Relaxed structures: ZnO/Mg0.25Zn0.75O on Al0.375Ga0.625N(10−10)

Each layer is strained to the substrate's lattice, and an alloy is one quasirandom cell.

Bulk ZnO, strained in its (10-10) plane (ZnO), relaxed in r2SCAN+rVV10:
{"group": "P2_1", "cell": {"a": 3.152, "b": 5.102, "c": 3.278, "beta": 118.74}, "sites": [["O", "2a", 0.3385, 0.3696, 0.6777], ["Zn", "2a", 0.3369, 0.7554, 0.6729]]}

Bulk Mg0.25Zn0.75O, strained in its (10-10) plane (4 Mg, 16 O and 12 Zn atoms), relaxed in r2SCAN+rVV10:
32
Lattice="10.204 0 0 0 6.304 0 0 -3.152 5.7444" pbc="T T T"
O 0.663 1.576 0.932
Zn 3.799 1.55 0.943
O 5.773 1.575 0.927
Zn 8.896 1.588 0.942
O 0.666 4.733 0.928
O 5.776 4.728 0.912
Zn 8.901 4.715 0.934
Zn 3.803 4.754 0.946
Mg 1.232 0.002 1.918
Zn 6.354 -0.009 1.935
Zn 1.261 3.155 1.921
O 3.237 3.152 1.947
Mg 6.322 3.159 1.92
O 8.282 3.154 1.945
O 3.187 -0.001 1.97
O 8.335 -0.003 1.952
O 0.684 0.001 3.79
Mg 3.803 -0.009 3.823
O 5.756 0.013 3.804
Zn 8.917 0.001 3.826
O 5.773 3.146 3.788
Zn 8.905 3.149 3.801
O 0.671 3.152 3.793
Zn 3.799 3.153 3.829
Zn 1.244 -1.573 4.813
O 3.217 -1.572 4.823
Zn 6.343 -1.579 4.794
O 8.319 -1.579 4.818
Zn 1.252 1.575 4.811
O 3.229 1.563 4.82
Mg 6.354 1.586 4.791
O 8.306 1.578 4.815

A superlattice of the two layers (8 Mg, 64 O and 56 Zn atoms), relaxed in r2SCAN:
128
Lattice="10.204 0 0 0 6.304 0 0 0 22.9854" pbc="T T T"
O 0.66 1.575 0.929
Zn 3.797 1.572 0.928
O 5.769 1.576 0.918
Zn 8.894 1.575 0.932
O 0.664 4.728 0.925
Zn 3.801 4.728 0.935
O 5.771 4.727 0.915
Zn 8.899 4.729 0.925
O 3.215 3.149 1.94
Zn 1.246 3.152 1.937
Zn 6.345 3.156 1.934
O 8.317 3.154 1.939
Zn 1.246 6.303 1.938
O 3.214 6.303 1.942
Zn 6.345 6.3 1.933
O 8.316 6.302 1.94
O 0.665 -0.001 3.805
Zn 3.799 0 3.808
O 5.768 0 3.803
Zn 8.9 -0.001 3.806
O 0.665 3.152 3.804
Zn 3.799 3.151 3.807
O 5.767 3.151 3.803
Zn 8.9 3.152 3.806
Zn 1.248 1.576 4.813
O 3.217 1.576 4.818
Zn 6.351 1.576 4.812
O 8.32 1.576 4.816
Zn 1.249 4.728 4.814
O 3.217 4.727 4.817
Zn 6.35 4.728 4.812
O 8.319 4.728 4.817
O 0.668 1.575 6.68
Zn 3.801 1.576 6.684
O 5.77 1.577 6.68
Zn 8.903 1.576 6.683
O 0.668 4.728 6.681
Zn 3.801 4.727 6.684
O 5.77 4.728 6.68
Zn 8.903 4.728 6.683
Zn 1.25 0 7.691
O 3.218 0 7.693
Zn 6.353 0 7.689
O 8.322 0 7.695
Zn 1.251 3.152 7.689
O 3.22 3.152 7.697
Zn 6.352 3.152 7.692
O 8.32 3.152 7.693
O 0.668 0 9.558
Zn 3.8 0 9.559
O 5.769 0.002 9.555
Zn 8.903 0.001 9.562
O 0.666 3.152 9.554
Zn 3.802 3.152 9.565
O 5.771 3.153 9.56
Zn 8.901 3.152 9.559
Zn 1.247 1.58 10.566
O 3.216 1.575 10.573
Zn 6.348 1.573 10.572
O 8.319 1.577 10.571
Zn 1.247 4.724 10.566
O 3.216 4.729 10.571
Zn 6.348 4.734 10.57
O 8.319 4.728 10.571
O 0.669 1.572 12.435
Zn 3.803 1.556 12.438
O 5.773 1.585 12.442
Zn 8.903 1.59 12.438
O 0.669 4.733 12.435
Zn 3.799 4.75 12.437
O 5.77 4.731 12.439
Zn 8.904 4.717 12.436
Mg 1.239 0.001 13.418
Zn 6.355 0.003 13.445
O 8.333 0.002 13.447
Zn 1.26 3.152 13.426
O 3.237 3.153 13.442
Mg 6.332 3.161 13.43
O 8.284 3.154 13.443
O 3.188 0 13.458
O 0.683 0.001 15.284
O 5.746 0.019 15.31
Zn 8.915 0.007 15.32
O 0.668 3.149 15.297
O 5.774 3.145 15.293
Zn 8.902 3.149 15.3
Zn 3.8 3.153 15.323
Mg 3.796 6.295 15.306
Zn 1.254 1.572 16.31
O 3.232 1.559 16.307
Mg 6.341 1.587 16.303
O 8.293 1.579 16.311
Zn 1.243 4.73 16.311
O 3.217 4.737 16.308
Zn 6.34 4.729 16.296
O 8.316 4.729 16.31
O 0.668 1.582 18.173
Zn 3.806 1.595 18.179
O 5.779 1.571 18.165
Zn 8.901 1.566 18.171
O 0.665 4.721 18.177
Zn 3.802 4.704 18.174
O 5.775 4.735 18.176
Zn 8.897 4.739 18.178
Zn 1.261 0 19.163
Mg 6.329 0.008 19.173
O 8.284 0.002 19.18
O 3.187 3.149 19.193
Zn 6.351 3.146 19.179
Mg 1.238 3.151 19.159
O 8.332 3.151 19.188
O 3.238 6.301 19.182
Mg 3.794 3.141 21.041
O 0.688 3.152 21.027
O 5.744 3.168 21.044
O 0.668 6.3 21.033
O 5.776 6.289 21.037
Zn 8.901 6.299 21.038
Zn 8.92 3.157 21.059
Zn 3.802 6.302 21.064
O 3.218 1.583 22.046
Zn 6.343 1.578 22.026
O 8.317 1.576 22.048
Zn 1.256 4.728 22.05
O 3.232 4.708 22.046
Mg 6.346 4.727 22.042
O 8.296 4.729 22.05
Zn 1.246 1.573 22.051
